Relaxed structures from a DFT study of these cases:
- Mo(CO)6 adsorbed on a full inhibitor layer of butylamine (bound by BuNH2 + OH* → C4H10N* + H2O; 3.6 per nm²) on amorphous Al2O3 with 7.2 OH per nm²
- the reaction Mo(CO)6 → Mo(CO)5* + CO at a full inhibitor layer of butylamine (bound by BuNH2 + OH* → C4H10N* + H2O; 3.6 per nm²) on amorphous Al2O3 with 7.2 OH per nm²
- Mo(CO)6 adsorbed on a full inhibitor layer of butylamine (bound by BuNH2 + OH* → C4H10N* + H2O; 3.6 per nm²), less one molecule per cell, on amorphous Al2O3 with 7.2 OH per nm²
- the reaction Mo(CO)6 → Mo(CO)5* + CO at a full inhibitor layer of butylamine (bound by BuNH2 + OH* → C4H10N* + H2O; 3.6 per nm²), less one molecule per cell, on amorphous Al2O3 with 7.2 OH per nm²

They can include metastable forms and reference structures, such as a clean host or a free molecule. Learned potentials proposed many of the starting structures, and made any amorphous part.

A slab (Al36C12H41N3O58), relaxed in r2SCAN+rVV10 with the first 52 atoms held:
150
Lattice="10.3634 0 0 -0.0736 10.699 0 0 0 30" pbc="T T F"
H 0.559 4.656 6
H 9.607 0.713 6.199
H 5.632 10.403 6.731
O 0.467 5.129 6.829
O 9.748 10.666 6.761
H 9.216 6.821 7.071
O 5.081 10.394 7.52
H 5.85 3.325 7.611
H 1.074 0.032 7.696
O 8.667 6.339 7.703
O 9.895 2.857 7.856
O 7.309 9.059 7.923
O 7.394 1.112 8.008
O 5.21 2.731 8.013
O 2.407 3.369 8.13
Al 9.449 4.684 8.081
Al 1.776 5.05 8.104
O 2.843 6.349 8.106
Al 8.641 10.293 8.097
O 1.708 0.529 8.281
Al 1.059 2.227 8.485
Al 5.694 1.061 8.626
O 7.882 4.029 8.639
O 9.609 8.793 8.656
Al 8.473 2.212 8.85
Al 5.698 9.097 8.78
Al 8.071 7.672 8.858
O 3.776 9.044 9.201
Al 3.864 3.176 9.336
O 0.419 4.942 9.326
O 9.387 0.712 9.424
Al 3.141 7.388 9.432
O 4.031 1.361 9.509
O 6.329 7.542 9.528
Al 2.936 10.63 9.5
O 5.972 10.427 9.972
Al 6.879 4.149 10.114
O 0.801 2.328 10.245
O 5.134 4.168 10.174
Al 10.305 8.272 10.16
O 1.593 7.613 10.329
O 9.011 7.104 10.36
O 7.605 2.534 10.503
O 2.728 4.054 10.619
Al 0.226 0.58 10.739
O 4.096 6.629 10.674
Al 0.954 4.024 10.781
O 1.936 10.629 10.955
O 7.274 5.504 11.122
Al 5.875 6.843 11.183
O 9.971 9.604 11.252
Al 4.009 4.947 11.604
Al 8.884 5.958 11.697
Al 5.942 10.108 11.666
O 10.101 4.624 11.943
Al 8.127 1.66 12.003
Al 1.974 7.222 12.096
O 9.862 1.358 12.236
O 6.341 8.387 12.178
O 7.338 0.198 12.381
O 5.271 5.9 12.586
Al 2.575 10.399 12.626
O 4.481 10.578 12.589
O 4.533 3.49 12.69
O 2.534 5.664 12.72
O 0.292 7.479 12.759
O 2.796 8.564 12.878
Al 10.074 9.168 12.902
O 2.352 1.419 13.216
O 7.53 2.74 13.37
O 8.648 5.943 13.467
O 0.924 10.201 13.516
Al 0.539 1.202 13.843
Al 3.459 2.593 13.755
Al 5.897 3.29 13.777
Al 9.912 4.578 13.799
Al 7.099 8.588 13.801
O 0.366 3.004 14.148
O 8.844 8.746 14.086
Al 4.996 0.076 14.328
Al 5.215 6.217 14.256
O 4.976 1.869 14.554
H 1.253 3.293 14.571
Al 2.394 5.465 14.631
O 0.637 5.631 14.664
O 6.589 7.181 14.726
Al 10.212 7.252 14.71
Al 2.803 8.425 14.688
O 9.247 0.968 14.798
O 2.719 3.75 14.785
O 6.096 4.719 14.845
O 6.488 10.003 14.76
Al 8.423 2.514 14.936
O 3.672 6.795 14.854
Al 7.709 5.696 14.991
O 3.641 9.898 15.092
O 8.724 4.183 15.228
O 1.239 8.107 15.374
Al 7.935 10.668 15.571
H 2.309 0.469 15.671
N 1.347 0.807 15.79
H 0.768 10.637 15.968
O 7.333 1.653 16.109
N 8.87 6.776 16.109
H 6.403 1.851 16.263
H 8.384 7.636 16.365
H 1.953 2.505 16.811
N 2.395 5.505 16.757
H 4.121 4.355 16.869
O 8.376 9.731 16.94
C 1.256 1.677 16.972
H 0.25 2.109 17.009
H 1.714 4.806 17.041
H 4.039 1.585 17.069
H 10.058 5.373 17.105
H 2.032 6.409 17.053
H 9.301 9.558 17.118
H 4.346 6.069 17.199
C 3.693 5.215 17.393
C 9.369 6.177 17.367
H 2.803 10.111 17.569
H 0.475 7.698 17.731
H 8.545 5.698 17.915
H 5.021 0.541 18.101
C 4.091 1.114 18.055
C 2.887 0.215 18.312
C 1.55 0.958 18.286
C 10.039 7.188 18.286
H 0.74 0.246 18.488
H 9.309 7.959 18.56
H 4.152 1.912 18.8
H 5.488 3.839 18.872
C 3.636 4.933 18.884
H 1.519 1.695 19.098
H 2.975 4.075 19.066
H 5.653 5.523 19.325
H 0.857 5.697 19.298
H 2.923 10.432 19.288
H 3.195 5.785 19.412
C 5.018 4.639 19.455
C 0.228 6.557 19.557
H 1.878 7.936 19.821
H 9.764 6.153 20.152
C 1.032 7.545 20.391
H 0.416 8.398 20.684
C 4.974 4.247 20.925
H 4.369 3.349 21.072
H 5.971 4.044 21.318
H 1.423 7.086 21.301
H 4.532 5.044 21.529

A slab (Al36C12H41N3O58), relaxed in r2SCAN+rVV10 with the first 52 atoms held:
150
Lattice="10.3634 0 0 -0.0736 10.699 0 0 0 30" pbc="T T F"
H 0.559 4.656 6
H 9.607 0.713 6.199
H 5.632 10.403 6.731
O 0.467 5.129 6.829
O 9.748 10.666 6.761
H 9.216 6.821 7.071
O 5.081 10.394 7.52
H 5.85 3.325 7.611
H 1.074 0.032 7.696
O 8.667 6.339 7.703
O 9.895 2.857 7.856
O 7.309 9.059 7.923
O 7.394 1.112 8.008
O 5.21 2.731 8.013
O 2.407 3.369 8.13
Al 9.449 4.684 8.081
Al 1.776 5.05 8.104
O 2.843 6.349 8.106
Al 8.641 10.293 8.097
O 1.708 0.529 8.281
Al 1.059 2.227 8.485
Al 5.694 1.061 8.626
O 7.882 4.029 8.639
O 9.609 8.793 8.656
Al 8.473 2.212 8.85
Al 5.698 9.097 8.78
Al 8.071 7.672 8.858
O 3.776 9.044 9.201
Al 3.864 3.176 9.336
O 0.419 4.942 9.326
O 9.387 0.712 9.424
Al 3.141 7.388 9.432
O 4.031 1.361 9.509
O 6.329 7.542 9.528
Al 2.936 10.63 9.5
O 5.972 10.427 9.972
Al 6.879 4.149 10.114
O 0.801 2.328 10.245
O 5.134 4.168 10.174
Al 10.305 8.272 10.16
O 1.593 7.613 10.329
O 9.011 7.104 10.36
O 7.605 2.534 10.503
O 2.728 4.054 10.619
Al 0.226 0.58 10.739
O 4.096 6.629 10.674
Al 0.954 4.024 10.781
O 1.936 10.629 10.955
O 7.274 5.504 11.122
Al 5.875 6.843 11.183
O 9.971 9.604 11.252
Al 4.009 4.947 11.604
Al 8.882 5.957 11.696
Al 5.941 10.107 11.666
O 10.096 4.62 11.939
Al 8.126 1.659 12.003
Al 1.976 7.223 12.095
O 9.862 1.355 12.238
O 6.339 8.386 12.178
O 7.337 0.198 12.383
O 5.272 5.899 12.588
Al 2.576 10.398 12.628
O 4.481 10.574 12.592
O 4.533 3.487 12.689
O 2.537 5.665 12.717
O 0.29 7.483 12.756
O 2.792 8.564 12.882
Al 10.072 9.175 12.902
O 2.357 1.417 13.217
O 7.528 2.735 13.373
O 8.645 5.938 13.467
O 0.925 10.202 13.522
Al 0.542 1.203 13.846
Al 3.462 2.592 13.758
Al 5.897 3.291 13.777
Al 9.908 4.567 13.793
Al 7.097 8.585 13.801
O 0.376 3.004 14.142
O 8.841 8.752 14.081
Al 4.997 0.072 14.332
Al 5.216 6.216 14.26
O 4.98 1.866 14.554
H 1.262 3.297 14.562
Al 2.395 5.466 14.628
O 0.636 5.626 14.639
O 6.593 7.177 14.729
Al 10.209 7.245 14.684
Al 2.798 8.425 14.694
O 9.252 0.966 14.805
O 2.73 3.754 14.788
O 6.095 4.717 14.848
O 6.49 9.998 14.766
Al 8.41 2.503 14.943
O 3.674 6.798 14.854
Al 7.71 5.691 14.998
O 3.638 9.898 15.097
O 8.725 4.171 15.228
O 1.231 8.093 15.376
Al 7.947 10.65 15.573
H 2.314 0.484 15.68
N 1.354 0.831 15.796
H 0.769 10.67 15.997
O 7.332 1.636 16.122
N 8.886 6.771 16.095
H 6.394 1.821 16.24
H 8.417 7.636 16.373
N 2.32 5.558 16.725
H 1.95 2.569 16.754
H 1.92 6.472 16.937
O 8.399 9.702 16.935
C 1.271 1.735 16.953
H 0.258 2.151 16.995
H 4.064 4.466 17.042
H 1.625 4.869 16.998
H 10.027 5.295 17.005
H 4.073 1.77 17.065
H 9.326 9.55 17.123
H 4.203 6.195 17.342
C 9.476 6.187 17.308
C 3.556 5.327 17.489
H 2.915 10.264 17.584
H 10.195 6.89 17.753
H 7.748 5.069 17.92
H 5.085 0.778 18.122
C 4.136 1.316 18.059
C 2.965 0.374 18.32
C 1.601 1.065 18.284
C 8.458 5.782 18.362
H 0.818 0.33 18.513
H 7.875 6.658 18.672
H 4.163 2.126 18.792
C 3.316 5.083 18.969
H 1.546 1.823 19.075
H 2.685 4.191 19.085
H 9.735 4.291 19.23
H 5.213 4.12 19.255
H 3.016 10.602 19.299
H 2.748 5.92 19.393
C 9.133 5.143 19.571
C 4.611 4.893 19.746
H 5.202 5.813 19.691
H 9.839 5.86 20.005
H 7.477 3.917 20.241
C 8.153 4.677 20.638
H 7.542 5.509 20.996
C 4.37 4.512 21.2
H 3.816 3.573 21.268
H 8.671 4.247 21.497
H 5.307 4.387 21.744
H 3.785 5.278 21.713

A slab (Al36C18H41MoN3O64), relaxed in r2SCAN+rVV10 with the first 52 atoms held:
163
Lattice="10.3634 0 0 -0.0736 10.699 0 0 0 30" pbc="T T F"
H 0.559 4.656 6
H 9.607 0.713 6.199
H 5.632 10.403 6.731
O 0.467 5.129 6.829
O 9.748 10.666 6.761
H 9.216 6.821 7.071
O 5.081 10.394 7.52
H 5.85 3.325 7.611
H 1.074 0.032 7.696
O 8.667 6.339 7.703
O 9.895 2.857 7.856
O 7.309 9.059 7.923
O 7.394 1.112 8.008
O 5.21 2.731 8.013
O 2.407 3.369 8.13
Al 9.449 4.684 8.081
Al 1.776 5.05 8.104
O 2.843 6.349 8.106
Al 8.641 10.293 8.097
O 1.708 0.529 8.281
Al 1.059 2.227 8.485
Al 5.694 1.061 8.626
O 7.882 4.029 8.639
O 9.609 8.793 8.656
Al 8.473 2.212 8.85
Al 5.698 9.097 8.78
Al 8.071 7.672 8.858
O 3.776 9.044 9.201
Al 3.864 3.176 9.336
O 0.419 4.942 9.326
O 9.387 0.712 9.424
Al 3.141 7.388 9.432
O 4.031 1.361 9.509
O 6.329 7.542 9.528
Al 2.936 10.63 9.5
O 5.972 10.427 9.972
Al 6.879 4.149 10.114
O 0.801 2.328 10.245
O 5.134 4.168 10.174
Al 10.305 8.272 10.16
O 1.593 7.613 10.329
O 9.011 7.104 10.36
O 7.605 2.534 10.503
O 2.728 4.054 10.619
Al 0.226 0.58 10.739
O 4.096 6.629 10.674
Al 0.954 4.024 10.781
O 1.936 10.629 10.955
O 7.274 5.504 11.122
Al 5.875 6.843 11.183
O 9.971 9.604 11.252
Al 4.009 4.947 11.604
Al 8.875 5.95 11.687
Al 5.947 10.11 11.664
O 10.105 4.644 11.927
Al 8.136 1.654 11.994
Al 1.959 7.246 12.114
O 9.869 1.349 12.227
O 6.351 8.382 12.172
O 7.349 0.191 12.381
O 4.575 3.482 12.631
O 5.273 5.905 12.588
Al 2.583 10.397 12.627
O 4.489 10.565 12.586
O 2.533 5.69 12.715
O 0.279 7.54 12.851
O 2.796 8.575 12.891
Al 10.046 9.23 12.936
O 2.382 1.416 13.189
O 7.536 2.726 13.35
O 8.683 5.965 13.459
O 0.936 10.219 13.543
Al 3.506 2.584 13.688
Al 5.916 3.292 13.743
Al 0.58 1.235 13.84
Al 9.951 4.569 13.78
Al 7.067 8.588 13.799
O 0.471 3.04 14.045
O 8.781 8.966 14.175
Al 5.004 0.084 14.329
Al 5.246 6.211 14.258
H 1.355 3.332 14.45
O 5.007 1.873 14.496
Al 2.453 5.476 14.634
O 2.825 3.78 14.704
O 0.691 5.599 14.674
O 6.633 7.164 14.726
Al 2.828 8.448 14.705
O 9.302 1.005 14.762
O 6.137 4.711 14.816
O 3.713 6.825 14.84
Al -0.045 7.209 14.757
O 6.467 9.981 14.764
Al 8.38 2.481 14.936
Al 7.746 5.673 14.964
O 3.641 9.928 15.1
O 8.756 4.144 15.166
O 1.29 8.097 15.43
Al 8.054 10.544 15.413
H 2.293 0.541 15.721
N 1.366 0.972 15.805
H 0.786 0.208 16.147
O 7.372 1.536 16.077
N 8.944 6.706 16.111
H 6.453 1.694 16.318
H 2.08 2.802 16.437
H 8.411 7.501 16.461
H 4.043 1.785 16.682
C 1.384 2.053 16.811
H 0.394 2.52 16.827
H 4.175 4.144 16.764
N 2.575 5.473 16.761
H 10.026 5.103 16.904
H 4.613 5.836 16.893
H 9.32 9.283 16.922
O 8.525 9.824 16.966
H 1.874 4.843 17.145
H 2.335 6.402 17.101
C 3.912 5.082 17.257
C 9.425 5.926 17.288
H 5.031 0.593 17.526
C 5.228 8.434 17.643
C 4.239 1.337 17.657
H 2.69 10.476 17.691
H 8.565 5.456 17.785
H 0.711 7.188 17.882
O 4.204 8.316 18.101
C 2.993 0.692 18.245
C 1.777 1.611 18.215
H 4.623 2.12 18.316
C 10.203 6.699 18.332
H 5.944 3.899 18.453
H 0.932 1.108 18.684
O 8.875 2.754 18.71
H 9.583 7.509 18.723
H 1.961 2.508 18.819
C 4.087 4.95 18.758
H 6.13 5.604 18.804
C 8.752 1.623 18.858
H 3.479 4.122 19.141
C 5.56 4.711 19.085
H 0.859 4.957 19.087
H 3.185 0.382 19.272
H 3.738 5.855 19.266
Mo 8.33 10.347 19.28
C 0.241 5.775 19.48
C 10.29 9.831 19.54
C 6.477 0.13 19.698
C 7.741 8.468 19.807
H 9.702 5.292 19.87
O 0.979 9.553 19.903
O 5.485 0.371 20.227
O 7.343 7.462 20.194
H 1.859 7.003 20.257
C 5.811 4.382 20.548
C 0.977 6.469 20.616
H 6.875 4.249 20.748
H 5.298 3.46 20.835
H 0.336 7.201 21.11
C 8.551 0.076 21.175
H 5.449 5.183 21.197
H 1.301 5.749 21.37
O 8.659 0.334 22.293

A slab (Al36C17H41MoN3O63), relaxed in r2SCAN+rVV10 with the first 52 atoms held:
161
Lattice="10.3634 0 0 -0.0736 10.699 0 0 0 30" pbc="T T F"
H 0.559 4.656 6
H 9.607 0.713 6.199
H 5.632 10.403 6.731
O 0.467 5.129 6.829
O 9.748 10.666 6.761
H 9.216 6.821 7.071
O 5.081 10.394 7.52
H 5.85 3.325 7.611
H 1.074 0.032 7.696
O 8.667 6.339 7.703
O 9.895 2.857 7.856
O 7.309 9.059 7.923
O 7.394 1.112 8.008
O 5.21 2.731 8.013
O 2.407 3.369 8.13
Al 9.449 4.684 8.081
Al 1.776 5.05 8.104
O 2.843 6.349 8.106
Al 8.641 10.293 8.097
O 1.708 0.529 8.281
Al 1.059 2.227 8.485
Al 5.694 1.061 8.626
O 7.882 4.029 8.639
O 9.609 8.793 8.656
Al 8.473 2.212 8.85
Al 5.698 9.097 8.78
Al 8.071 7.672 8.858
O 3.776 9.044 9.201
Al 3.864 3.176 9.336
O 0.419 4.942 9.326
O 9.387 0.712 9.424
Al 3.141 7.388 9.432
O 4.031 1.361 9.509
O 6.329 7.542 9.528
Al 2.936 10.63 9.5
O 5.972 10.427 9.972
Al 6.879 4.149 10.114
O 0.801 2.328 10.245
O 5.134 4.168 10.174
Al 10.305 8.272 10.16
O 1.593 7.613 10.329
O 9.011 7.104 10.36
O 7.605 2.534 10.503
O 2.728 4.054 10.619
Al 0.226 0.58 10.739
O 4.096 6.629 10.674
Al 0.954 4.024 10.781
O 1.936 10.629 10.955
O 7.274 5.504 11.122
Al 5.875 6.843 11.183
O 9.971 9.604 11.252
Al 4.009 4.947 11.604
Al 8.875 5.949 11.685
Al 5.947 10.111 11.664
O 10.104 4.642 11.926
Al 8.137 1.655 11.995
Al 1.958 7.246 12.114
O 9.869 1.349 12.228
O 6.351 8.382 12.171
O 7.348 0.193 12.384
O 4.574 3.484 12.631
O 5.274 5.906 12.589
Al 2.584 10.397 12.629
O 4.489 10.565 12.582
O 2.531 5.688 12.712
O 0.278 7.542 12.854
O 2.795 8.573 12.889
Al 10.044 9.233 12.937
O 2.383 1.417 13.19
O 7.538 2.729 13.35
O 8.68 5.964 13.456
O 0.935 10.219 13.543
Al 3.506 2.586 13.691
Al 5.917 3.292 13.742
Al 0.583 1.235 13.843
Al 9.95 4.567 13.778
Al 7.063 8.587 13.799
O 0.474 3.04 14.049
O 8.776 8.975 14.174
Al 5.002 0.085 14.326
Al 5.245 6.21 14.26
O 5.008 1.873 14.491
H 1.354 3.332 14.459
Al 2.453 5.477 14.632
O 2.834 3.783 14.713
O 0.691 5.597 14.668
O 6.632 7.166 14.732
Al 2.829 8.448 14.704
O 9.305 1.007 14.767
O 6.136 4.711 14.818
O 3.711 6.825 14.835
Al -0.04 7.206 14.756
O 6.461 9.978 14.766
Al 8.381 2.481 14.937
Al 7.747 5.672 14.961
O 3.63 9.936 15.087
O 8.757 4.145 15.165
O 1.292 8.093 15.434
Al 8.052 10.544 15.405
H 2.297 0.521 15.713
N 1.376 0.964 15.807
O 7.369 1.537 16.071
N 8.947 6.705 16.106
H 0.788 0.207 16.151
H 6.45 1.694 16.312
H 2.123 2.781 16.445
H 8.419 7.501 16.456
H 4.068 1.779 16.664
C 1.417 2.04 16.817
H 0.434 2.524 16.84
H 4.249 4.319 16.795
N 2.535 5.497 16.752
H 10.053 5.117 16.903
H 9.296 9.282 16.931
H 4.522 6.045 17.012
O 8.496 9.817 16.965
H 1.87 4.818 17.115
H 2.209 6.41 17.066
C 3.877 5.213 17.304
C 9.417 5.915 17.282
H 5.083 0.633 17.543
C 4.271 1.358 17.649
H 8.558 5.41 17.744
H 2.759 10.463 17.688
H 0.651 7.206 17.959
C 3.041 0.686 18.241
C 1.809 1.584 18.215
H 4.623 2.167 18.293
C 10.135 6.692 18.366
H 5.839 3.975 18.642
H 0.969 1.062 18.673
O 8.95 2.766 18.659
H 9.48 7.483 18.738
C 8.816 1.639 18.829
H 1.977 2.474 18.833
C 3.968 5.028 18.807
H 6.004 5.688 18.97
H 3.353 4.175 19.12
H 0.807 4.972 19.145
C 5.417 4.8 19.23
H 3.242 0.384 19.27
H 3.567 5.908 19.322
Mo 8.348 10.383 19.281
C 0.145 5.764 19.52
C 10.294 9.804 19.511
C 6.527 0.272 19.719
C 7.686 8.535 19.841
H 9.602 5.249 19.855
O 0.983 9.504 19.855
O 5.564 0.598 20.256
O 7.254 7.554 20.251
H 1.701 6.997 20.407
C 5.568 4.502 20.714
C 0.799 6.46 20.703
H 5.028 3.592 20.987
H 6.615 4.363 20.986
C 8.622 0.127 21.168
H 0.122 7.188 21.153
H 5.175 5.322 21.318
H 1.073 5.74 21.476
O 8.764 0.392 22.28
